Relaxed structures: Amm2 BaTiO3(100) on I-42d CaGeN2(001)

2 cells of BaTiO3(100) on 1 of CaGeN2(001), with [010] along [010]; the film is strained by −4.1% and −4.4% in the plane and +6.4% along its normal. The learned potential PET-MAD placed the film on the substrate, for up to three pairs of terminations. DFT then relaxed up to 6 Å on each side of the interface, with the rest of the substrate held and the rest of the film rigid, and the same atoms of each slab alone.

The interface (10 Ba, 11 Ca, 11 Ge, 22 N, 30 O and 10 Ti atoms), relaxed in r2SCAN+rVV10:
94
Lattice="5.4352 0 0 0 5.4352 0 0 0 53.76" pbc="T T F"
N 0.778 1.96 7.057
Ca 2.791 2.735 7.443
Ge 0.262 0.447 7.731
N 1.355 4.582 8.443
N 4.088 0.88 8.533
Ca 0.104 2.784 9.379
Ge 2.734 5.411 9.402
N 3.634 4.009 10.221
N 1.813 1.285 10.357
Ca 5.413 0.003 11.182
Ge 2.728 2.687 11.175
N 1.351 3.634 12.024
N 4.066 1.784 12.097
Ca 2.718 0 12.941
Ge 0 2.718 12.941
N 0.928 1.359 13.825
N 4.507 4.076 13.825
Ge 0 0 14.708
Ca 2.718 2.718 14.708
N 4.076 0.928 15.592
N 1.359 4.507 15.592
Ge 2.718 0 16.475
Ca 0 2.718 16.475
N 1.789 1.359 17.358
N 3.646 4.076 17.358
Ca 0 0 18.242
Ge 2.718 2.718 18.242
N 4.076 1.789 19.125
N 1.359 3.646 19.125
Ca 2.718 0 20.008
Ge 0 2.718 20.008
N 4.493 4.075 20.834
N 0.908 1.355 20.907
Ca 2.668 2.775 21.825
Ge 5.385 5.415 21.771
N 3.929 0.912 22.447
N 1.253 4.529 22.753
Ge 2.683 0.04 23.531
Ca 5.385 2.559 23.499
N 3.637 4.075 24.271
N 1.836 1.451 24.395
Ge 2.872 2.71 25.27
Ca 0.078 5.099 25.623
N 4.505 1.888 25.655
O 1.783 3.601 26.481
Ti 5.05 2.134 27.374
O 1.056 0.755 27.466
O 4.318 3.886 27.534
Ti 2.594 4.995 27.716
O 3.733 1.005 28.014
O 2.312 4.663 29.418
Ba 2.449 2.124 30.025
Ba 5.148 4.929 29.961
O 5.226 2.239 30.08
O 1.12 0.798 31.994
O 3.791 0.79 31.968
Ti 5.173 2.195 32.013
O 1.107 3.565 32.042
O 3.777 3.552 31.991
Ti 2.444 4.889 32.269
O 5.171 2.177 34.059
O 2.453 4.894 34.059
Ba 2.45 2.187 34.257
Ba 5.168 4.905 34.257
O 1.115 0.811 36.24
O 3.833 0.793 36.242
O 1.116 3.51 36.242
O 3.833 3.529 36.24
Ti 5.154 2.206 36.456
Ti 2.437 4.924 36.456
O 5.171 2.177 38.283
O 2.453 4.894 38.283
Ba 2.45 2.187 38.481
Ba 5.168 4.905 38.481
O 1.115 0.811 40.465
O 3.833 0.793 40.467
O 1.116 3.51 40.467
O 3.833 3.529 40.465
Ti 5.154 2.206 40.68
Ti 2.437 4.924 40.68
Ba 2.447 2.19 42.608
O 5.169 2.184 42.559
O 2.451 4.902 42.559
Ba 5.165 4.907 42.608
O 1.094 0.827 44.689
O 3.811 0.825 44.689
O 1.093 3.542 44.689
O 3.812 3.545 44.689
Ti 5.168 2.183 44.763
Ti 2.451 4.901 44.763
Ba 2.449 2.188 46.686
O 5.169 2.183 46.662
O 2.452 4.901 46.662
Ba 5.166 4.905 46.686

The strained slab of Amm2 BaTiO3(100) alone (10 Ba, 30 O and 10 Ti atoms), relaxed in r2SCAN+rVV10:
50
Lattice="5.4352 0 0 0 5.4352 0 0 0 32" pbc="T T F"
O 1.085 0.811 6.564
O 3.803 0.811 6.564
O 1.085 3.529 6.564
O 3.803 3.53 6.564
Ti 5.158 2.172 6.755
Ti 2.441 4.89 6.755
O 5.16 2.171 8.598
O 2.442 4.889 8.597
Ba 2.442 2.172 8.704
Ba 5.159 4.89 8.704
O 1.084 0.81 10.754
O 3.802 0.81 10.754
O 1.085 3.527 10.754
O 3.802 3.529 10.754
Ti 5.156 2.175 10.901
Ti 2.438 4.893 10.902
O 5.158 2.168 12.761
O 2.441 4.886 12.761
Ba 2.438 2.179 12.958
Ba 5.156 4.896 12.958
O 1.103 0.803 14.942
O 3.821 0.784 14.944
O 1.104 3.502 14.944
O 3.821 3.52 14.942
Ti 5.142 2.198 15.158
Ti 2.425 4.915 15.158
O 5.158 2.168 16.985
O 2.441 4.886 16.985
Ba 2.438 2.179 17.182
Ba 5.156 4.896 17.182
O 1.103 0.803 19.166
O 3.821 0.784 19.168
O 1.104 3.502 19.168
O 3.821 3.52 19.166
Ti 5.142 2.198 19.382
Ti 2.425 4.915 19.382
Ba 2.435 2.181 21.309
O 5.157 2.176 21.261
O 2.439 4.893 21.261
Ba 5.153 4.899 21.309
O 1.082 0.819 23.39
O 3.799 0.816 23.39
O 1.081 3.534 23.39
O 3.799 3.536 23.39
Ti 5.156 2.175 23.465
Ti 2.439 4.893 23.465
Ba 2.437 2.179 25.388
O 5.157 2.175 25.363
O 2.439 4.892 25.363
Ba 5.154 4.897 25.388

The interface (10 Ba, 11 Ca, 11 Ge, 22 N, 30 O and 10 Ti atoms), relaxed in r2SCAN+rVV10:
94
Lattice="5.4352 0 0 0 5.4352 0 0 0 53.76" pbc="T T F"
N 0.778 1.96 7.144
Ca 2.791 2.735 7.529
Ge 0.262 0.447 7.817
N 1.355 4.582 8.529
N 4.088 0.88 8.62
Ca 0.104 2.784 9.465
Ge 2.734 5.411 9.488
N 3.634 4.009 10.307
N 1.813 1.285 10.444
Ca 5.413 0.003 11.268
Ge 2.728 2.687 11.262
N 1.351 3.634 12.111
N 4.066 1.784 12.184
Ca 2.718 0 13.028
Ge 0 2.718 13.028
N 0.928 1.359 13.911
N 4.507 4.076 13.911
Ge 0 0 14.795
Ca 2.718 2.718 14.795
N 4.076 0.928 15.678
N 1.359 4.507 15.678
Ge 2.718 0 16.562
Ca 0 2.718 16.562
N 1.789 1.359 17.445
N 3.646 4.076 17.445
Ca 0 0 18.328
Ge 2.718 2.718 18.328
N 4.076 1.789 19.212
N 1.359 3.646 19.212
Ca 2.718 0 20.095
Ge 0 2.718 20.095
N 0.914 1.349 20.989
N 4.505 4.05 20.981
Ca 2.64 2.77 21.873
Ge 5.394 5.427 21.862
N 3.927 0.925 22.521
N 1.254 4.568 22.908
Ca 5.358 2.61 23.547
Ge 2.712 0.086 23.642
N 1.838 1.494 24.524
N 3.625 4.19 24.545
Ge 2.991 2.667 25.397
Ca 0.198 5.328 25.435
N 4.495 1.716 25.579
O 2.429 3.048 27.058
Ba 2.848 0.112 27.767
O 0.147 5.372 27.844
Ba 0.013 2.697 27.873
O 1.467 1.404 29.795
O 4.122 1.397 29.804
O 4.112 4.075 29.802
O 1.467 4.069 29.874
Ti 0.101 5.431 29.867
Ti 2.791 2.742 30.143
O 0.079 0.017 31.808
Ba 2.804 0.012 32.025
Ba 0.083 2.725 32.032
O 2.806 2.724 31.954
O 1.46 1.377 34.049
O 4.177 4.094 34.049
O 4.178 1.395 34.051
O 1.46 4.112 34.051
Ti 2.781 2.699 34.265
Ti 0.063 5.416 34.265
O 0.08 0.011 36.092
O 2.797 2.728 36.092
Ba 2.794 0 36.289
Ba 0.077 2.718 36.289
O 1.46 1.377 38.273
O 4.178 1.395 38.275
O 1.46 4.112 38.275
O 4.177 4.094 38.273
Ti 2.781 2.699 38.489
Ti 0.063 5.416 38.489
O 0.08 0.011 40.316
O 2.797 2.728 40.316
Ba 2.794 0 40.514
Ba 0.077 2.718 40.514
O 1.44 1.363 42.485
O 4.156 1.365 42.485
O 1.439 4.082 42.485
O 4.158 4.081 42.485
Ti 0.077 0.005 42.581
Ti 2.794 2.723 42.581
O 0.083 0.005 44.548
O 2.801 2.722 44.548
Ba 2.788 0.006 44.613
Ba 0.071 2.723 44.613
Ti 0.018 0.009 46.5
Ti 2.736 2.727 46.5
O 1.495 1.361 46.616
O 4.212 1.358 46.615
O 1.495 4.076 46.615
O 4.213 4.079 46.616

The strained slab of Amm2 BaTiO3(100) alone (10 Ba, 30 O and 10 Ti atoms), relaxed in r2SCAN+rVV10:
50
Lattice="5.4352 0 0 0 5.4352 0 0 0 32" pbc="T T F"
O 0.095 0 6.624
Ba 2.812 0 6.628
Ba 0.095 2.717 6.628
O 2.812 2.718 6.624
O 1.454 1.359 8.6
O 4.172 1.359 8.6
O 1.454 4.077 8.6
O 4.172 4.076 8.6
Ti 2.812 2.717 8.663
Ti 0.095 5.435 8.663
O 0.095 0.001 10.624
O 2.812 2.718 10.624
Ba 0.095 2.716 10.756
Ba 2.812 5.434 10.756
O 1.47 1.366 12.762
O 4.188 1.384 12.764
O 1.471 4.101 12.764
O 4.188 4.083 12.762
Ti 2.792 2.688 12.978
Ti 0.074 5.406 12.978
O 0.09 0 14.805
O 2.808 2.718 14.805
Ba 0.087 2.707 15.003
Ba 2.805 5.425 15.003
O 1.47 1.366 16.987
O 4.188 1.384 16.989
O 1.471 4.101 16.989
O 4.188 4.083 16.987
Ti 2.792 2.688 17.202
Ti 0.074 5.406 17.202
O 0.09 0 19.029
O 2.808 2.718 19.029
Ba 0.087 2.707 19.227
Ba 2.805 5.425 19.227
O 1.451 1.352 21.199
O 4.167 1.354 21.198
O 1.449 4.072 21.198
O 4.168 4.07 21.199
Ti 2.805 2.712 21.295
Ti 0.087 5.43 21.295
Ba 0.081 2.713 23.326
O 2.811 2.712 23.262
O 0.094 5.429 23.262
Ba 2.799 5.43 23.326
Ti 2.746 2.716 25.213
Ti 0.029 5.434 25.213
O 4.223 1.347 25.328
O 1.506 1.35 25.33
O 1.505 4.065 25.328
O 4.223 4.068 25.33
